Relaxed structures: amorphous Ge26Si10S64

A learned potential made each cell by melting and quenching, and set its density. DFT then relaxed only the atoms.

A cell of the glass (Ge21S51Si8), relaxed in r2SCAN-D3:
80
Lattice="13.2127 0 0 0 13.2127 0 0 0 13.2127" pbc="T T T"
S 3.482 5.129 0.19
S 6.811 8.753 0.545
Ge 2.022 3.541 0.734
S 10.453 8.751 0.676
Ge 0.524 10.363 1.103
S 2.616 1.436 1.209
S 5.171 11.937 1.23
Si 3.391 10.762 1.678
Ge 8.601 8.873 1.822
Ge 8.042 4.615 1.931
S 0.818 7.994 1.886
S 7.496 2.47 2.025
Si 6.054 10.169 1.984
S 12.493 0.721 2.599
S 0.899 3.961 2.609
S 1.812 11.56 2.783
Ge 1.255 1.762 2.933
S 9.949 5.249 2.862
S 4.397 9.298 2.941
S 6.707 6.105 3.13
S 7.862 10.564 3.079
Ge 8.798 7.08 3.497
S 4.577 3.904 3.732
Si 0.084 8.161 3.78
S 11.654 9.58 4.023
Ge 7.785 1.83 4.139
S 9.302 0.229 4.278
Ge 11.403 1.018 4.503
S 12.317 6.425 4.646
S 5.903 0.666 4.766
S 2.141 1.253 4.933
Ge 4.115 2.24 5.073
S 11.592 3.146 5.104
Ge 5.841 5.126 5.218
S 1.666 8.585 5.204
S 7.941 3.522 5.598
Ge 11.17 8.088 5.6
S 8.986 7.602 5.664
S 12.352 12.872 5.959
Ge 10.024 3.277 6.647
Si 0.882 7.914 7.049
S 4.45 2.674 7.173
Ge 6.191 1.027 7.268
S 12.096 8.64 7.541
S 4.663 12.268 7.511
S 0.96 5.837 7.599
S 9.653 1.454 7.795
S 10.635 4.999 7.841
Ge 11.721 0.588 7.888
S 6.435 9.081 7.926
S 2.345 8.599 8.471
Ge 8.704 9.686 8.482
S 0.021 1.989 8.724
Si 6.078 10.973 8.691
S 7.902 11.962 8.773
S 11.436 11.901 8.928
S 1.47 11.757 9.092
Si 1.994 6.658 9.275
Ge 3.563 12.327 9.537
S 7.596 4.672 9.604
Si 9.691 4.752 9.762
S 3.48 5.229 9.868
Ge 1.048 0.512 10.055
S 3.161 1.101 10.475
S 4.936 10.96 10.54
S 8.33 8.927 10.746
S 10.676 6.259 10.837
S 10.082 3.032 11.022
S 1.101 6.947 11.2
S 12.072 9.733 11.17
Ge 11.677 11.926 11.15
Ge 7.663 3.238 11.459
Si 2.28 5.245 11.632
S 13.11 0.196 11.941
Ge 9.943 9.738 11.938
S 0.925 3.606 12.001
S 9.79 11.983 12.277
Ge 10.618 4.839 12.651
S 8.039 5.203 13.014
S 2.53 10.132 13.083

A cell of the glass (Ge21S52Si8), relaxed in r2SCAN-D3:
81
Lattice="13.2692 0 0 0 13.2692 0 0 0 13.2692" pbc="T T T"
S 4.091 9.558 0.273
Ge 0.022 11.652 0.495
S 8.068 3.292 0.564
Ge 5.986 2.58 0.869
Si 2.258 10.047 1.226
S 1.792 5.786 1.386
S 7.26 8.828 1.512
S 11.394 11.986 1.544
S 1.895 12.108 1.647
Si 5.235 8.936 1.962
S 6.235 0.842 2.251
S 4.745 3.772 2.285
S 4.756 7.007 2.684
Si 2.647 7.016 2.89
Ge 0.59 5.007 3.131
S 11.797 5.633 3.053
S 10.298 8.807 3.063
S 1.982 9.055 3.108
S 0.661 2.798 3.429
Ge 7.603 10.278 3.35
S 5.137 10.47 3.481
Si 5.457 2.286 3.642
S 8.251 5.812 3.733
Ge 11.597 11.107 3.708
Ge 12.273 7.702 4.155
S 9.621 12.326 4.282
S 1.893 6.084 4.65
Ge 9.26 7.595 4.674
S 3.755 1.691 4.767
S 10.369 2.757 4.762
S 7.101 2.846 4.912
Ge 12.54 2.608 5.175
S 6.592 12.612 5.153
Si 7.122 4.951 5.312
Ge 3.96 9.684 5.428
Ge 10.35 0.663 5.574
S 7.693 8.852 5.621
S 5.148 5.709 5.689
S 12.575 0.488 5.888
S 2.984 11.742 5.858
Ge 4.581 13.251 5.927
S 10.893 7.207 6.045
S 0.087 4.052 6.694
Ge 9.411 9.955 7.11
Ge 7.241 12.916 7.247
S 7.93 5.243 7.279
S 9.152 0.716 7.523
Ge 5.456 9.901 7.636
Si 5.91 5.796 7.661
S 5.34 0.551 7.982
S 7.476 10.982 8.403
Si 12.498 3.91 8.639
S 5.72 7.673 8.703
Ge 3.251 7.986 8.682
S 4.677 4.408 8.774
S 9.575 8.424 8.927
S 11.956 11.297 8.857
S 11.778 1.932 8.98
S 10.993 5.318 9.125
S 0.189 8.108 9.239
S 3.831 10.136 9.201
S 1.003 4.494 9.727
Ge 11.443 9.272 9.711
S 8.262 3.071 10.171
Si 0.702 6.459 10.511
Ge 10.266 2.11 10.661
Ge 4.246 5.025 10.877
Ge 11.518 11.989 10.953
S 2.815 6.892 11.092
S 9.694 0.024 11.17
Ge 11.093 5.217 11.368
S 10.984 9.985 11.793
S 3.345 3.238 11.933
Ge 7.871 4.428 11.931
S 0.017 12.925 11.919
S 9.237 6.194 12.041
S 5.035 2.118 12.123
S 5.998 5.711 12.054
S 12.712 6.474 12.224
S 11.318 3.202 12.283
S 0.637 9.557 13.229

A cell of the glass (Ge21S52Si8), relaxed in r2SCAN-D3:
81
Lattice="13.2692 0 0 0 13.2692 0 0 0 13.2692" pbc="T T T"
S 10.41 6.899 0.081
S 13.245 0.454 0.349
S 1.389 4.17 0.424
S 5.707 11.078 0.43
S 2.056 11.107 0.495
Ge 3.88 9.898 0.79
Si 3.354 4.502 1.209
S 10.11 0.031 1.412
S 6.942 7.722 1.408
Ge 11.935 1.159 2.019
S 11.51 3.396 1.954
Ge 0.163 4.5 2.271
Ge 10.906 7.185 2.264
S 13.07 6.764 2.414
S 3.965 2.886 2.456
S 3.353 6.154 2.568
Si 1.949 10.956 2.616
S 10.078 9.107 2.895
S 3.494 9.5 2.951
S 13.232 10.479 3.208
S 9.722 5.837 3.674
S 2.313 12.739 3.73
Ge 3.173 4.371 3.92
S 12.215 0.805 4.201
Ge 8.476 8.04 4.23
S 1.016 3.936 4.273
Ge 0.246 12.293 4.482
S 5.933 10.599 5.145
S 4.53 4.617 5.654
Ge 10.481 5.747 5.899
S 3.169 7.891 6.173
S 9.288 9.764 6.197
S 11.567 3.86 6.324
S 8.347 5.758 6.445
S 11.607 7.536 6.536
S 0.223 11.552 6.549
Ge 4.608 9.463 6.642
Ge 5.382 12.666 6.643
Si 7.354 10.328 6.83
S 3.893 3.12 6.893
S 0.72 1.768 7.006
S 10.798 0.251 7.497
Si 12.797 0.016 7.633
S 6.392 8.629 7.724
S 3.774 11.185 7.73
S 7.348 12.145 7.823
S 1.278 5.728 7.884
Ge 10.005 8.338 7.994
Si 2.76 7.237 8.244
S 9.112 2.599 8.345
Si 10.968 3.69 8.399
Ge 2.927 4.356 8.511
Ge 8.538 6.222 8.673
Si 0.744 1.904 9.104
S 4.329 5.996 9.082
S 10.67 5.589 9.314
S 11.429 9.438 9.409
S 2.182 8.818 9.477
S 0.483 13.139 9.602
S 5.966 2.792 9.821
Ge 7.964 3.801 9.816
S 12.399 3.111 9.867
Ge 4.292 9.901 9.932
S 2.487 2.768 10.015
S 3.392 11.751 11.001
S 10.47 12.613 11.074
Ge 10.531 10.38 11.225
S 6.879 12.875 11.238
S 7.205 6.549 11.611
Ge 6.263 1.691 11.738
S 8.444 9.776 11.837
Ge 8.984 4.166 12.106
Si 5.012 12.416 12.16
S 3.769 8.073 12.738
S 4.4 1.107 12.819
S 4.736 4.747 12.884
Ge 8.445 7.866 12.976
S 11.887 10.288 12.996
S 7.721 2.649 13.128
Ge 5.553 6.802 13.138
Ge 11.438 12.487 13.074

A cell of the glass (Ge21S51Si8), relaxed in r2SCAN-D3:
80
Lattice="13.2127 0 0 0 13.2127 0 0 0 13.2127" pbc="T T T"
Ge 3.926 3.115 0.456
Ge 6.004 5.587 0.499
S 9.074 12.898 0.571
S 5.565 8.801 0.776
S 1.833 2.609 1.044
S 12.067 11.536 0.999
Ge 3.449 9.384 1.67
S 4.478 11.785 1.705
Ge 6.743 1.751 2.149
S 8.666 3.064 2.102
S 5.291 3.63 2.173
Ge 10.361 12.237 2.32
S 8.514 8.904 2.397
S 11.047 6.082 2.682
Ge 3.482 0.255 3.216
S 11.116 0.769 3.511
S 1.334 12.715 3.609
Ge 9.895 10.112 3.656
Si 9.456 2.096 3.795
S 12.066 9.575 3.766
Ge 12.124 7.372 4.199
Si 7.789 8.229 4.276
Si 9.983 5.515 4.445
S 7.911 6.068 4.421
S 5.65 8.448 4.4
S 7.801 1.037 4.716
S 10.4 3.509 5.094
S 4.228 12.47 5.177
Si 2.173 12.075 5.441
S 8.847 9.582 5.572
S 10.934 6.68 5.961
S 1.763 10.027 5.966
S 4.468 3.453 6.075
Ge 5.305 8.047 6.567
S 3.344 6.955 6.728
Ge 8.066 1.488 6.974
S 1.256 12.986 7.171
S 7.844 3.688 7.288
Ge 3.653 4.885 7.54
S 11.823 10.583 7.616
Si 0.725 10.978 7.585
S 9.84 0.473 7.678
Si 5.846 3.092 7.7
S 6.944 7.056 7.685
S 5.315 9.928 7.79
S 6.129 0.996 8.008
S 1.433 4.655 7.999
S 12.802 7.211 8.422
Si 6.48 8.654 9.056
S 4.946 4.294 9.238
Ge 12.5 9.205 9.24
S 11.923 3.07 9.376
Ge 1.581 6.773 9.528
S 1.262 10.239 9.526
S 9.295 6.113 9.75
S 8.23 9.698 9.705
Ge 9.017 13.107 9.854
Ge 0.722 3.785 10.027
S 1.934 1.981 10.495
S 5.291 7.77 10.594
S 11.202 12.428 10.562
Ge 9.461 8.115 10.704
S 8.958 1.97 11.047
S 11.424 9.027 11.183
Ge 10.889 2.91 11.323
S 0.803 5.411 11.402
S 5.108 11.444 11.355
Si 8.926 5.561 11.809
S 7.194 4.413 12.075
Ge 4.633 9.352 12.058
Ge 1.194 1.409 12.494
S 4.973 1.422 12.56
S 10.72 4.702 12.612
S 1.769 12.495 12.636
S 3.946 5.067 12.713
S 8.768 7.485 12.718
S 2.533 9.256 12.704
Ge 11.026 12.764 12.688
S 12.128 1.667 12.947
Ge 4.012 12.62 12.909

A cell of the glass (Ge21S52Si8), relaxed in r2SCAN-D3:
81
Lattice="13.2692 0 0 0 13.2692 0 0 0 13.2692" pbc="T T T"
S 11.209 6.92 0.338
S 3.84 3.428 0.436
Ge 7.69 5.637 0.439
Ge 1.807 4.899 0.593
Ge 6.33 8.787 0.792
S 4.571 0.241 0.947
S 9.265 13.201 1.183
S 5.75 6.532 1.329
S 8.464 8.953 1.299
S 11.648 10.358 1.688
S 5.199 10.299 1.835
S 8.954 5.042 2.371
Ge 10.893 6.349 2.454
S 0.603 8.077 2.633
Ge 10.428 12.023 2.622
S 12.382 4.807 2.863
S 2.479 5.32 2.859
S 1.831 11.869 3.211
S 11.925 0.179 3.442
Si 12.211 9.197 3.385
Si 0.689 6.126 3.573
S 6.944 0.397 3.889
S 5.948 4.111 4.038
S 10.639 7.866 4.024
S 3.561 1.546 4.127
S 9.163 11.08 4.215
Ge 7.701 5.401 4.272
Si 0.069 12.167 4.385
S 7.1 7.48 4.738
Si 2.649 13.008 4.818
S 12.58 10.309 5.158
Si 8.329 12.76 5.242
Ge 5.283 0.76 5.308
S 0.309 6.121 5.672
S 4.261 12.139 5.909
S 9.008 5.015 6.028
S 3.279 8.211 6.033
S 0.891 13.266 6.009
S 9.733 0.878 6.06
S 3.014 4.181 6.094
Ge 5.218 4.051 6.203
Ge 2.356 6.254 6.571
Ge 7.607 6.621 6.761
S 5.801 2.08 7.049
S 7.434 11.987 7.02
S 5.833 5.636 7.653
Ge 9.051 13.238 7.984
S 8.172 8.23 8.145
Ge 2.934 8.618 8.218
S 11.41 3.275 8.409
S 11.389 6.896 8.676
S 2.229 6.563 8.765
S 4.8 9.521 9.027
S 1.505 10.071 9.096
S 10.543 12.05 9.081
Si 9.467 7.212 9.513
S 3.542 13.053 9.502
S 8.403 1.328 9.58
Si 11.099 4.985 9.605
S 1.355 2.241 9.683
Ge 3.369 10.942 10.021
S 8.993 5.252 10.141
Ge 12.549 2.63 10.252
Ge 1.625 0.234 10.804
Ge 9.813 0.05 10.862
S 5.297 5.305 11.002
S 5.285 1.878 11.084
S 9.418 8.67 11.099
S 12.384 4.661 11.242
S 11.607 1.227 11.678
S 5.895 8.536 11.915
S 6.814 11.604 11.908
Si 5.398 3.585 12.226
S 3.195 10.751 12.25
Ge 3.506 1.298 12.474
Ge 4.622 6.797 12.468
Ge 9.108 11.649 12.714
S 2.541 6.983 12.87
Ge 9.189 7.555 12.987
S 7.324 3.531 13.21
Ge 5.053 11.626 13.218

A cell of the glass (Ge21S51Si8), relaxed in r2SCAN-D3:
80
Lattice="13.2127 0 0 0 13.2127 0 0 0 13.2127" pbc="T T T"
Si 0.187 4.279 0.332
Ge 6.476 5.639 0.624
S 8.223 7.14 0.574
Ge 6.941 9.484 0.974
S 7.298 3.669 1.175
S 2.161 4.235 1.157
S 4.438 12.043 1.318
Ge 2.282 11.412 1.393
S 0.882 13.148 1.574
S 8.824 10.587 1.751
S 12.19 4.632 2.045
S 5.345 6.104 2.472
S 7.131 0.29 2.814
Ge 0.984 4.524 3.011
Ge 6.29 4.169 3.13
S 2.504 10.255 3.288
Si 4.344 11.346 3.341
Ge 7.803 11.455 3.501
S 4.645 2.801 3.625
S 6.003 10.126 3.916
S 1.503 6.297 4.22
S 12.209 10.053 4.319
Ge 5.716 0.998 4.367
S 1.117 3.051 4.668
S 7.858 4.433 4.661
S 4.025 12.855 4.816
S 9.112 11.879 5.218
S 8.976 8.294 5.266
Ge 10.324 9.982 5.54
Si 0.855 4.907 5.716
S 12.008 5.173 6.231
Si 13.16 10.129 6.247
S 6.599 1.284 6.378
Ge 7.248 3.424 6.557
S 1.181 8.437 6.613
S 1.295 11.702 6.725
S 5.734 8.1 6.979
Ge 9.582 1.22 7.199
S 5.556 4.566 7.487
Ge 8.095 7.83 7.453
S 11.395 10.211 7.471
S 1.737 5.037 7.633
S 9.128 3.457 7.687
Ge 2.468 9.972 7.723
Ge 5.254 10.103 7.762
Si 12.874 5.251 8.153
S 8.265 10.083 8.522
S 11.464 0.781 8.6
S 8.016 0.176 9.234
S 4.363 1.565 9.191
S 12.168 6.968 9.207
Ge 5.28 3.576 9.463
S 12.403 3.753 9.59
S 1.299 9.6 9.731
Ge 10.122 0.162 10.146
S 7.185 6.924 10.383
S 7.214 3.527 10.534
Ge 5.741 9.211 10.512
Ge 9.084 10.083 10.539
S 3.964 5.004 10.585
Si 11.932 5.488 10.704
S 4.013 11.686 10.788
Si 7.672 1.49 10.92
S 0.686 13.017 10.97
Ge 1.856 11.128 11.15
S 10.717 11.465 11.074
Ge 4.379 0.644 11.227
S 10.282 8.413 11.404
S 9.969 5.076 11.555
Ge 5.403 6.259 11.714
S 9.566 1.535 11.839
Si 8.904 6.895 11.752
S 7.26 10.373 11.883
S 0.172 5.936 12.198
S 4.429 8.169 12.171
S 6.33 0.618 12.289
S 12.775 2.439 12.66
Ge 1.189 0.933 12.814
S 3.253 1.759 12.771
S 1.582 10.011 13.062
